Relaxed structures from a DFT study of these cases:
- an O vacancy with 2 N in place of 2 O beside it near the interface of amorphous HfO2 on amorphous InGa3Zn2O8
- an O vacancy near the interface of amorphous HfO2 on amorphous InGa3Zn2O8

They can include metastable forms and reference structures, such as a clean host or a free molecule. Learned potentials proposed many of the starting structures, and made any amorphous part.

A periodic cell (Ga30Hf40In10N2O157Zn20), relaxed in HSE06:
259
Lattice="11 0 0 0 11 0 0 0 25.96" pbc="T T T"
Ga 0.845 4.815 0.166
O 0.623 1.28 0.343
Ga 1.811 9.3 0.555
O 4.505 5.726 0.702
O 4.318 10.962 0.66
O 0.582 7.961 0.775
O 10.245 5.797 0.933
O 3.475 8.445 0.907
Zn 4.749 1.87 0.989
In 9.687 2.448 1.087
O 7.669 9.962 1.301
O 1.814 5.499 1.626
Zn 7.269 0.846 1.733
O 7.168 5.845 1.682
Zn 7.059 7.964 1.795
In 9.745 9.819 1.825
O 0.99 10.313 1.911
Ga 1.361 1.259 2.096
Zn 5.7 4.571 2.059
Ga 4.515 9.775 2.121
O 3.112 2.009 2.151
O 6.195 2.613 2.153
O 0.522 2.997 2.314
Ga 0.487 6.735 2.253
O 9.023 7.793 2.313
In 3.464 6.802 2.41
O 9.319 0.857 2.453
Ga 8.848 5.612 2.54
O 8.87 3.717 2.605
Zn 2.574 3.84 2.582
O 5.252 8.092 2.884
O 5.749 0.062 3.025
O 1.682 7.828 3.139
O 4.189 4.929 3.275
O 3.298 10.189 3.439
O 10.53 5.786 3.534
Zn 4.026 1.038 3.698
Zn 7.461 2.915 3.689
Ga 1.477 9.644 3.7
Ga 0.078 4.037 3.806
O 1.12 0.746 4.019
O 10.246 9.658 3.97
O 8.085 6.125 4.262
O 1.821 4.319 4.392
In 10.027 0.801 4.489
In 9.02 7.981 4.479
Ga 6.699 10.673 4.53
O 7.085 8.914 4.717
O 3.553 6.989 4.789
Ga 5.464 7.856 4.778
O 7.95 1.05 4.906
O 10.27 2.943 5.032
Ga 3.371 5.118 4.971
O 6.496 3.732 5.106
O 3.681 1.97 5.287
Ga 7.257 5.287 5.643
O 1.598 9.318 5.553
In 1.865 1.242 5.933
O 5.913 6.492 5.913
O 5.872 0.253 6.058
Ga 2.784 8.069 6.075
Zn 4.91 3.114 6.235
O 9.804 7.858 6.393
O 4.552 8.75 6.38
O 10.733 0.32 6.512
Ga 7.417 1.261 6.745
O 3.618 4.646 6.706
Zn 10.995 9.342 6.659
Ga 10.467 3.39 6.804
Ga 4.665 10.446 7.136
O 0 5.105 7.192
O 8.268 5.212 7.211
O 2.928 0.032 7.347
O 1.099 2.619 7.284
O 9.03 2.367 7.462
O 6.289 2.504 7.503
Ga 9.692 6.403 7.478
Zn 1.91 5.26 7.57
Zn 5.446 7.225 7.602
O 2.144 7.295 7.598
O 8.201 10.875 7.819
Ga 9.855 0.741 8.148
O 7.058 7.861 8.487
O 0.388 9.728 8.635
In 7.659 3.694 8.72
O 5.537 10.653 8.749
Ga 2.138 10.3 8.848
Zn 1.958 2.437 8.927
Ga 7.339 9.618 8.937
Zn 5.459 1.665 9.117
O 3.885 2.897 9.151
O 4.485 6.7 9.205
O 9.963 7.063 9.218
Ga 2.698 7.369 9.427
Ga 4.253 4.719 9.548
O 6.126 4.818 9.574
O 2.367 5.441 9.605
O 3.396 9.173 9.554
O 10.457 1.24 9.754
O 9.373 4.121 9.826
O 2.188 0.672 10.037
O 7.221 2.095 10.022
Ga 10.601 8.718 10.011
O 8.892 9.546 10.231
In 6.477 6.827 10.291
Ga 9.684 5.803 10.518
O 1.213 7.849 10.608
O 6.408 9.226 10.634
Ga 4.728 10.071 10.637
O 1.46 3.135 10.684
Zn 0.589 0.317 11.096
O 4.963 0.993 11.098
In 10.419 2.897 11.109
In 3.228 2.092 11.35
Ga 1.89 4.876 11.431
O 8.158 6.178 11.416
O 3.763 4.214 11.457
O 10.994 5.176 11.611
Ga 6.533 2.015 11.668
Ga 7.809 9.763 11.738
O 0.03 9.627 11.937
O 5.441 6.534 12.064
O 4.374 9.46 12.331
O 7.386 0.488 12.445
Ga 1.052 8.026 12.511
O 10.733 1.415 12.555
Zn 7.833 4.709 12.625
Ga 4.995 4.863 12.68
O 2.08 6.331 12.757
O 2.488 0.971 12.924
N 6.371 3.445 12.912
Zn 5.642 8.175 13.122
O 7.572 8.661 13.133
O 1.314 3.754 13.245
O 10.508 7.304 13.369
Zn 10.301 10.643 13.424
Zn 3.193 10.238 13.545
O 9.385 4.306 13.655
Hf 0.143 5.4 13.791
Hf 1.222 2.013 14.119
O 1.992 8.577 14.058
Zn 8.895 7.84 14.265
Hf 7.05 0.698 14.44
N 4.347 5.029 14.426
Hf 3.206 6.73 14.629
O 8.801 10.646 14.689
O 4.945 7.853 14.911
O 5.281 1.702 15.002
O 0.447 10.937 15.096
O 10.542 2.394 15.225
Hf 5.657 3.74 15.172
O 1.619 5.628 15.255
O 6.055 10.342 15.438
O 8.037 2.03 15.509
O 3.149 10.454 15.451
O 7.252 4.881 15.62
O 2.401 2.399 15.663
O 10.169 5.655 15.658
Hf 9.133 3.918 15.752
O 8.056 7.867 15.988
Hf 9.743 0.787 16.084
Hf 1.495 9.385 16.11
Hf 6.174 8.544 16.43
Hf 4.535 0.443 16.453
O 2.668 7.58 16.562
O 10.98 7.972 16.673
Hf 0.725 6.073 17.003
O 0.131 3.852 17.141
O 5.399 3.821 17.172
Hf 1.953 2.974 17.445
O 10.094 10.27 17.459
O 5.492 7.012 17.587
O 6.063 1.034 17.717
O 8.514 4.163 17.679
Hf 9.147 8.361 17.717
O 4.827 9.623 17.694
Hf 6.853 5.393 17.801
O 3.571 1.685 17.948
O 9.512 1.725 17.891
O 2.191 9.977 17.859
O 2.294 4.901 18.002
O 7.438 9.466 17.969
Hf 3.626 7.981 18.391
O 1.055 1.524 18.552
O 8.249 6.708 18.608
Hf 5.352 2.659 18.878
Hf 10.079 3.523 18.888
O 10.786 5.663 18.878
O 1.67 7.478 19.033
Hf 10.201 0.317 19.202
Hf 6.562 10.849 19.305
Hf 2.717 0.311 19.387
O 6.206 4.557 19.506
O 10.13 8.329 19.535
O 3.848 6.365 19.683
O 7.003 1.955 19.877
Hf 1.788 5.58 19.915
O 4.696 0.82 20.036
O 3.376 9.334 20.06
O 8.477 10.699 20.116
O 0.859 3.755 20.182
O 0.843 10.631 20.204
O 8.907 4.413 20.259
O 9.965 1.965 20.438
O 4.205 3.349 20.437
Hf 9.456 6.402 20.393
Hf 0.92 8.651 20.561
O 6.213 9.688 20.99
O 2.39 1.502 21.119
Hf 4.719 5.247 21.197
Hf 7.579 3.256 21.293
O 0.39 6.679 21.278
O 8.084 7.618 21.296
Hf 0.604 2.239 21.524
O 2.648 5.513 21.749
Hf 8.182 9.551 21.828
Hf 4.41 8.979 21.865
Hf 4.219 1.933 22.02
O 6.603 4.863 22.024
O 5.304 7.122 22.005
O 10.314 9.387 21.96
O 2.306 8.349 22.122
O 9.11 5.63 22.422
O 6.212 2.11 22.518
O 4.226 10.896 22.531
O 8.667 2.79 22.936
O 4.219 3.914 22.905
Hf 7.252 6.628 22.923
O 0.456 3.438 23.097
Hf 1.641 6.695 23.083
O 0.461 0.885 23.219
O 7.256 8.649 23.491
O 8.728 10.694 23.506
Hf 10.713 10.102 23.769
Hf 9.634 4.35 23.865
O 3.164 1.653 24.024
O 0.346 8.147 23.969
O 4.294 8.874 24.008
Hf 7.09 2.175 24.41
O 3.12 6.321 24.392
O 0.306 5.74 24.496
O 5.804 5.925 24.457
Hf 3.93 10.806 24.563
O 6.086 0.266 24.665
Hf 1.261 2.153 24.657
O 8.515 6.482 24.681
Hf 4.137 4.454 24.781
O 1.931 10.224 24.952
O 8.036 3.88 25.082
Hf 7.512 9.927 25.142
Hf 4.664 7.417 25.349
O 5.411 2.975 25.405
Hf 10.194 7.314 25.395
O 10.665 3.451 25.512
O 2.323 3.789 25.462
O 9.626 9.367 25.531
Zn 7.221 5.461 25.789
O 8.195 1.266 25.889
O 6.321 8.34 25.942

A periodic cell (Ga30Hf40In10N2O157Zn20, charge -1, net moment 1 μB), relaxed in HSE06:
259
Lattice="11 0 0 0 11 0 0 0 25.96" pbc="T T T"
O 6.231 8.448 0.028
Ga 0.859 4.852 0.157
O 0.64 1.34 0.396
Ga 1.789 9.369 0.561
O 4.272 10.996 0.661
O 4.489 5.76 0.751
O 0.478 8.096 0.838
O 10.26 5.844 0.919
O 3.417 8.47 0.917
Zn 4.769 1.891 1
In 9.76 2.45 1.103
O 7.726 9.981 1.285
O 1.809 5.518 1.646
Zn 7.301 0.865 1.674
O 7.169 5.858 1.698
Zn 7.074 7.98 1.768
In 9.788 9.814 1.817
O 1.038 10.377 1.95
Ga 1.401 1.293 2.149
O 6.232 2.618 2.132
Zn 5.705 4.578 2.1
Ga 4.488 9.775 2.085
O 3.15 2.029 2.186
Ga 0.495 6.776 2.247
O 9.011 7.791 2.332
O 0.586 3.03 2.387
O 9.354 0.866 2.466
O 8.906 3.737 2.546
Ga 8.882 5.625 2.522
In 3.447 6.768 2.466
Zn 2.604 3.847 2.688
O 5.761 0.053 2.948
O 5.205 8.082 2.853
O 1.7 7.854 3.131
O 4.206 4.907 3.362
O 10.58 5.799 3.53
O 3.333 10.164 3.47
Zn 7.567 2.857 3.62
Zn 4.031 1.002 3.713
Ga 1.499 9.657 3.73
Ga 0.138 4.073 3.876
O 10.286 9.646 3.961
O 1.167 0.757 4.08
O 8.17 6.073 4.268
Ga 6.739 10.655 4.426
In 10.081 0.788 4.504
O 1.87 4.281 4.546
In 9.042 7.968 4.481
O 7.09 8.894 4.648
Ga 5.435 7.897 4.701
O 8.007 0.976 4.904
O 3.441 6.895 4.86
O 10.236 2.96 5.022
O 6.559 3.607 5.026
Ga 3.429 5.058 5.15
O 3.656 1.967 5.271
Ga 7.198 5.212 5.516
O 1.595 9.292 5.576
O 5.882 6.456 5.699
O 5.845 0.228 5.919
In 1.886 1.257 6.036
Zn 5.043 2.932 6.137
Ga 2.739 8.012 6.118
O 4.549 8.69 6.302
O 9.722 7.904 6.431
O 10.8 0.328 6.546
Ga 7.426 1.082 6.735
Zn 0.008 9.318 6.697
Ga 10.427 3.401 6.793
O 4.045 4.547 6.814
Ga 4.722 10.375 7.068
O 7.962 5.185 7.203
O 1.022 2.639 7.333
O 10.552 5.151 7.25
O 3.016 0.005 7.376
Zn 5.63 7.225 7.409
O 6.296 2.318 7.493
O 9.07 2.315 7.529
Ga 9.134 6.6 7.593
O 2.032 7.412 7.694
O 8.308 10.746 7.729
Ga 9.892 0.653 8.19
O 7.395 7.63 8.203
Zn 0.911 5.882 8.297
O 5.788 10.384 8.535
In 7.66 3.614 8.61
O 0.418 9.808 8.644
Ga 4.171 4.675 8.764
Ga 7.45 9.41 8.82
O 4.523 6.675 8.883
Ga 2.197 10.357 8.906
Zn 5.466 1.502 9.113
Zn 1.725 2.689 9.054
O 3.741 2.865 9.096
O 10.214 6.897 9.178
Ga 2.833 7.388 9.436
O 5.984 4.652 9.453
O 2.357 5.453 9.603
O 3.445 9.177 9.559
O 1.939 0.787 9.982
O 9.899 0.998 10.013
O 7.147 2.051 9.97
Ga 10.722 8.709 10.001
In 6.374 6.627 10.138
O 8.95 9.314 10.068
O 8.778 4.249 10.304
O 6.422 8.838 10.439
Ga 9.549 5.873 10.646
O 1.327 7.836 10.591
O 4.823 0.668 10.708
Ga 4.857 9.855 10.661
O 1.117 3.148 10.813
Ga 8.277 1.049 11.01
In 3.354 2.006 11.139
Zn 0.458 0.524 11.161
O 8.175 6.908 11.155
Zn 7.155 3.533 11.513
Ga 1.863 4.794 11.475
O 3.598 4.011 11.645
Ga 7.944 8.858 11.648
O 10.912 5.29 11.719
O 5.222 6.57 11.843
O 0.1 9.627 11.829
In 10.225 3.135 12.127
O 7.735 10.708 12.153
O 4.489 9.308 12.356
N 8.279 2.256 12.495
Ga 4.934 4.914 12.512
Ga 1.15 8.061 12.487
O 2.073 6.327 12.784
O 2.97 1.047 12.936
O 0.144 1.315 12.936
Zn 5.69 7.984 13.156
O 7.582 8.276 13.338
O 1.312 3.803 13.355
O 10.607 7.45 13.435
Zn 10.39 10.443 13.444
Zn 3.446 10.221 13.582
O 9.694 4.234 13.891
Hf 0.206 5.552 13.89
Hf 7.491 0.968 14.02
O 2.161 8.594 14.031
Hf 1.783 2.078 14.109
N 4.437 5.191 14.271
Zn 8.965 7.627 14.481
Hf 3.231 6.809 14.631
O 8.901 10.744 14.675
O 5.772 1.986 14.789
O 4.924 7.942 14.95
O 0.351 10.478 15.141
O 1.644 5.688 15.339
O 6.159 10.528 15.252
O 8.597 2.143 15.372
Hf 5.22 3.822 15.436
O 3.135 10.736 15.438
O 3.229 2.749 15.553
O 10.039 5.931 15.674
O 0.708 1.915 15.809
Hf 8.958 4.128 15.811
O 7.052 4.818 15.766
Hf 10.006 0.786 16.086
O 8.032 7.873 16.136
Hf 1.618 9.348 16.12
Hf 4.766 0.631 16.208
Hf 6.205 8.76 16.354
O 2.766 7.6 16.585
O 0.023 8.048 16.804
O 10.955 3.989 17.008
Hf 0.642 6.112 17.055
Hf 1.888 2.916 17.209
O 5.144 4.109 17.386
O 9.989 10.343 17.529
O 5.529 7.212 17.628
O 4.85 9.823 17.579
O 6.054 1.24 17.662
O 8.447 4.27 17.798
Hf 9.128 8.44 17.78
O 3.522 1.754 17.9
O 9.603 1.802 17.883
Hf 6.795 5.532 17.913
O 2.183 9.983 17.898
O 2.147 4.786 18.008
O 7.418 9.581 17.97
Hf 3.694 8.059 18.396
O 1.093 1.691 18.632
O 8.219 6.791 18.731
Hf 5.256 2.742 18.918
Hf 10.091 3.607 18.894
O 10.77 5.715 18.917
O 1.716 7.492 19.048
Hf 10.166 0.406 19.238
Hf 2.724 0.402 19.314
Hf 6.528 10.952 19.254
O 6.228 4.608 19.622
O 3.879 6.355 19.635
O 10.135 8.361 19.582
O 6.96 2.03 19.866
Hf 1.817 5.595 19.91
O 4.681 0.895 19.997
O 3.448 9.386 20.045
O 8.441 10.779 20.115
O 0.839 10.695 20.178
O 0.794 3.861 20.314
O 8.949 4.474 20.351
O 9.947 2.034 20.452
O 4.165 3.415 20.495
Hf 9.464 6.464 20.468
Hf 0.94 8.707 20.526
O 6.201 9.755 20.922
O 2.411 1.512 21.143
Hf 4.731 5.316 21.23
Hf 7.54 3.333 21.271
O 0.41 6.738 21.298
O 8.084 7.676 21.36
Hf 0.626 2.257 21.503
O 2.677 5.598 21.753
Hf 8.143 9.624 21.808
Hf 4.431 9.051 21.859
O 5.294 7.185 22.008
O 10.295 9.446 21.95
Hf 4.206 1.994 22.059
O 6.611 4.936 22.096
O 2.314 8.428 22.103
O 6.207 2.171 22.532
O 9.118 5.743 22.562
O 4.289 10.954 22.551
O 8.674 2.805 22.897
O 4.215 3.969 22.943
Hf 7.229 6.712 22.99
O 0.511 3.438 23.111
Hf 1.65 6.774 23.074
O 0.447 0.926 23.237
O 7.109 8.771 23.447
O 8.697 10.737 23.491
Hf 9.701 4.299 23.801
Hf 10.692 10.146 23.75
O 3.179 1.69 24.031
O 0.374 8.208 23.982
O 4.241 8.909 24.023
Hf 7.102 2.248 24.411
O 3.091 6.357 24.427
O 0.299 5.785 24.489
O 5.774 5.993 24.5
Hf 3.94 10.839 24.573
O 6.1 0.335 24.723
Hf 1.283 2.158 24.676
Hf 4.138 4.502 24.816
O 8.384 6.816 24.8
O 8.049 4.003 24.989
O 1.919 10.31 24.967
Hf 7.507 9.947 25.123
O 5.429 3.032 25.423
Hf 10.193 7.358 25.38
Hf 4.61 7.468 25.384
O 10.679 3.486 25.51
O 2.328 3.813 25.475
O 9.63 9.44 25.498
Zn 7.241 5.529 25.794
O 8.235 1.369 25.884

A periodic cell (Ga30Hf40In10N2O157Zn20, charge -2), relaxed in HSE06:
259
Lattice="11 0 0 0 11 0 0 0 25.96" pbc="T T T"
O 6.229 8.426 0.028
Ga 0.839 4.846 0.159
O 0.628 1.341 0.402
Ga 1.781 9.363 0.57
O 4.479 5.757 0.744
O 4.281 10.991 0.665
O 0.473 8.086 0.825
O 10.245 5.839 0.921
O 3.414 8.467 0.92
Zn 4.761 1.891 1.006
In 9.744 2.449 1.109
O 7.703 9.985 1.284
O 1.799 5.519 1.639
Zn 7.286 0.866 1.68
O 7.159 5.852 1.705
Zn 7.061 7.978 1.781
In 9.768 9.82 1.824
O 1.016 10.372 1.949
O 6.229 2.608 2.135
Zn 5.715 4.566 2.145
Ga 4.488 9.777 2.096
Ga 1.386 1.293 2.158
O 3.137 2.029 2.183
Ga 0.483 6.772 2.243
O 9 7.797 2.333
O 0.572 3.035 2.387
O 9.339 0.867 2.473
Ga 8.866 5.618 2.542
In 3.44 6.772 2.467
O 8.887 3.732 2.552
Zn 2.594 3.849 2.681
O 5.205 8.083 2.859
O 5.751 0.053 2.972
O 1.685 7.854 3.124
O 4.193 4.913 3.353
O 10.569 5.798 3.527
O 3.313 10.168 3.459
Zn 7.571 2.832 3.647
Zn 4.014 1 3.723
Ga 1.48 9.657 3.733
Ga 0.133 4.075 3.885
O 10.277 9.652 3.96
O 1.156 0.762 4.08
O 8.161 6.077 4.283
In 10.073 0.791 4.525
O 1.866 4.297 4.53
In 9.039 7.971 4.491
Ga 6.736 10.674 4.457
O 7.092 8.907 4.646
Ga 5.445 7.894 4.712
O 7.998 1.01 4.912
O 3.448 6.909 4.85
O 10.236 2.964 5.03
O 6.517 3.649 4.979
Ga 3.42 5.071 5.145
O 3.635 1.976 5.269
Ga 7.209 5.205 5.557
O 1.594 9.294 5.572
O 5.895 6.462 5.72
O 5.851 0.25 5.945
In 1.872 1.262 6.054
Zn 5.031 2.947 6.128
Ga 2.751 8.027 6.119
O 4.556 8.702 6.29
O 9.743 7.907 6.423
O 10.809 0.334 6.554
Zn 0.019 9.324 6.718
Ga 7.441 1.128 6.78
Ga 10.415 3.421 6.808
O 4.018 4.558 6.802
Ga 4.729 10.377 7.076
O 8.004 5.145 7.224
O 10.593 5.181 7.193
O 3.022 0.009 7.377
O 1.012 2.648 7.351
Zn 5.664 7.236 7.432
O 9.068 2.313 7.514
O 6.283 2.373 7.472
Ga 9.144 6.598 7.583
O 2.05 7.435 7.695
O 8.329 10.729 7.695
Ga 9.88 0.676 8.207
O 7.435 7.64 8.174
Zn 0.934 5.889 8.279
O 5.784 10.349 8.544
O 0.449 9.815 8.648
In 7.678 3.588 8.747
Ga 4.184 4.691 8.748
Ga 7.474 9.409 8.808
O 4.53 6.699 8.881
Ga 2.218 10.376 8.923
Zn 5.477 1.519 9.095
Zn 1.733 2.705 9.07
O 3.748 2.887 9.097
O 10.248 6.912 9.151
O 5.994 4.682 9.382
Ga 2.847 7.402 9.445
O 2.369 5.469 9.594
O 3.457 9.194 9.582
O 7.278 1.79 9.736
O 1.982 0.812 9.996
O 9.946 0.992 10.03
Ga 10.747 8.711 9.992
O 8.974 9.298 10.066
O 9.053 4.164 10.222
In 6.341 6.6 10.19
O 6.451 8.829 10.434
Ga 9.597 5.858 10.599
O 1.341 7.848 10.597
Ga 4.897 9.882 10.642
O 4.857 0.702 10.706
O 1.131 3.174 10.828
Ga 8.277 1.042 11.011
O 8.189 6.849 11.117
Zn 0.496 0.531 11.161
In 3.404 2.051 11.155
Ga 1.898 4.822 11.487
Ga 7.965 8.827 11.631
O 3.608 4.049 11.671
O 10.956 5.35 11.723
O 5.134 6.599 11.849
O 0.125 9.643 11.834
In 10.193 3.171 11.995
O 7.811 10.676 12.185
Zn 7.024 3.573 12.269
O 4.556 9.379 12.358
N 8.293 2.21 12.5
Ga 5.041 4.89 12.535
Ga 1.155 8.081 12.494
O 2.07 6.365 12.806
O 2.976 1.052 12.94
O 0.134 1.351 12.917
Zn 5.673 7.984 13.147
O 7.577 8.23 13.305
O 1.341 3.841 13.373
Zn 10.409 10.456 13.439
O 10.61 7.481 13.46
Zn 3.469 10.228 13.587
O 9.687 4.239 13.841
Hf 0.207 5.567 13.871
Hf 7.522 0.884 14.036
O 2.171 8.638 14.026
Hf 1.744 2.09 14.058
N 4.395 5.231 14.288
Zn 8.949 7.63 14.475
Hf 3.233 6.828 14.631
O 5.821 2.019 14.713
O 8.941 10.687 14.721
O 4.925 7.987 14.955
O 0.419 10.534 15.122
O 1.639 5.707 15.342
O 6.147 10.581 15.297
O 8.631 2.118 15.361
Hf 5.298 3.89 15.357
O 3.319 2.639 15.533
O 3.232 10.669 15.483
O 7.104 4.852 15.724
O 10.04 5.925 15.669
O 0.73 1.948 15.797
Hf 8.996 4.116 15.787
Hf 4.721 0.835 16.109
Hf 10.042 0.787 16.095
O 8.002 7.884 16.122
Hf 1.641 9.359 16.114
Hf 6.182 8.795 16.38
O 2.782 7.612 16.602
O 0.033 8.049 16.775
O 10.96 3.989 16.999
Hf 0.648 6.117 17.048
Hf 1.912 2.922 17.188
O 5.196 4.069 17.33
O 10.03 10.333 17.524
O 6.008 1.213 17.635
O 5.533 7.164 17.604
Hf 9.143 8.431 17.745
O 8.454 4.242 17.772
O 4.92 9.727 17.818
O 3.522 1.755 17.886
O 9.602 1.779 17.89
Hf 6.809 5.523 17.891
O 7.465 9.593 17.943
O 2.176 10.007 17.892
O 2.154 4.781 18.009
Hf 3.71 8.036 18.409
O 1.109 1.749 18.623
O 8.236 6.784 18.706
Hf 5.255 2.738 18.901
Hf 10.097 3.591 18.881
O 10.77 5.702 18.912
O 1.705 7.475 19.034
Hf 6.432 10.878 19.199
Hf 2.691 0.415 19.303
Hf 10.087 0.367 19.258
O 6.215 4.606 19.601
O 3.873 6.35 19.648
O 10.141 8.367 19.563
O 6.928 2.015 19.846
Hf 1.802 5.584 19.91
O 4.638 0.888 19.996
O 3.323 9.369 20.089
O 8.369 10.757 20.108
O 0.796 10.713 20.163
O 0.77 3.861 20.336
O 8.937 4.468 20.329
O 9.919 2.021 20.449
Hf 9.463 6.465 20.45
O 4.155 3.408 20.482
Hf 0.969 8.715 20.504
O 6.143 9.715 20.912
O 2.384 1.511 21.154
Hf 7.533 3.314 21.244
Hf 4.72 5.301 21.231
O 0.405 6.748 21.282
O 8.062 7.663 21.344
Hf 0.596 2.244 21.504
O 2.66 5.593 21.755
Hf 8.096 9.61 21.799
Hf 4.384 9.037 21.87
O 10.253 9.456 21.931
Hf 4.191 1.982 22.044
O 5.27 7.171 22.016
O 6.605 4.92 22.08
O 2.279 8.426 22.142
O 6.193 2.16 22.52
O 9.115 5.737 22.545
O 4.266 10.945 22.553
O 8.659 2.801 22.886
O 4.202 3.958 22.939
Hf 7.217 6.694 22.979
O 0.489 3.426 23.115
Hf 1.621 6.761 23.074
O 0.422 0.913 23.243
O 7.097 8.748 23.45
O 8.659 10.731 23.485
Hf 10.648 10.136 23.733
Hf 9.679 4.298 23.799
O 3.161 1.685 24.032
O 0.329 8.2 23.969
O 4.233 8.907 24.029
Hf 7.088 2.237 24.4
O 3.074 6.353 24.422
O 0.28 5.778 24.491
O 5.761 5.979 24.493
Hf 3.925 10.838 24.579
O 6.085 0.328 24.715
Hf 1.265 2.15 24.677
Hf 4.123 4.493 24.814
O 8.374 6.78 24.789
O 8.024 3.996 24.98
O 1.918 10.304 24.978
Hf 7.483 9.936 25.124
O 5.413 3.022 25.416
Hf 10.17 7.352 25.383
Hf 4.599 7.455 25.384
O 10.657 3.481 25.51
O 2.309 3.808 25.471
O 9.6 9.43 25.495
Zn 7.218 5.516 25.801
O 8.221 1.369 25.881
